Relaxed crystal structures

Gd2W4O15 (P-1), relaxed in r2SCAN:
{"group": "P-1", "cell": {"a": 9.311, "b": 10.984, "c": 11.528, "alpha": 104.74, "beta": 108.84, "gamma": 109.1}, "sites": [["Gd", "2i", 0.2137, 0.556, 0.5901], ["Gd", "2i", 0.2348, 0.7246, 0.1756], ["Gd", "2i", 0.3316, 0.1597, 0.7967], ["W", "2i", 0.0652, 0.368, 0.2021], ["W", "2i", 0.0859, 0.8114, 0.4469], ["W", "2i", 0.092, 0.0322, 0.1808], ["W", "2i", 0.2693, 0.4854, 0.9191], ["W", "2i", 0.415, 0.2773, 0.5184], ["W", "2i", 0.4805, 0.0624, 0.1341], ["O", "1a", 0, 0, 0], ["O", "2i", 0.0284, 0.4342, 0.3422], ["O", "2i", 0.0345, 0.6601, 0.488], ["O", "2i", 0.0529, 0.4214, 0.885], ["O", "2i", 0.0959, 0.0061, 0.8025], ["O", "2i", 0.1057, 0.2021, 0.6674], ["O", "2i", 0.1074, 0.8754, 0.1647], ["O", "2i", 0.1233, 0.7136, 0.9485], ["O", "2i", 0.1475, 0.2437, 0.223], ["O", "2i", 0.1874, 0.9668, 0.593], ["O", "2i", 0.2194, 0.51, 0.1977], ["O", "2i", 0.2301, 0.8093, 0.3777], ["O", "2i", 0.2457, 0.118, 0.3781], ["O", "2i", 0.2932, 0.521, 0.783], ["O", "2i", 0.3239, 0.1064, 0.1622], ["O", "2i", 0.3376, 0.3574, 0.9449], ["O", "2i", 0.3304, 0.7865, 0.7502], ["O", "2i", 0.339, 0.4036, 0.5464], ["O", "2i", 0.3842, 0.6471, 0.0666], ["O", "2i", 0.4208, 0.0604, 0.96], ["O", "2i", 0.4125, 0.6629, 0.5197], ["O", "2i", 0.4574, 0.9286, 0.203], ["O", "2i", 0.4718, 0.2356, 0.661]]}
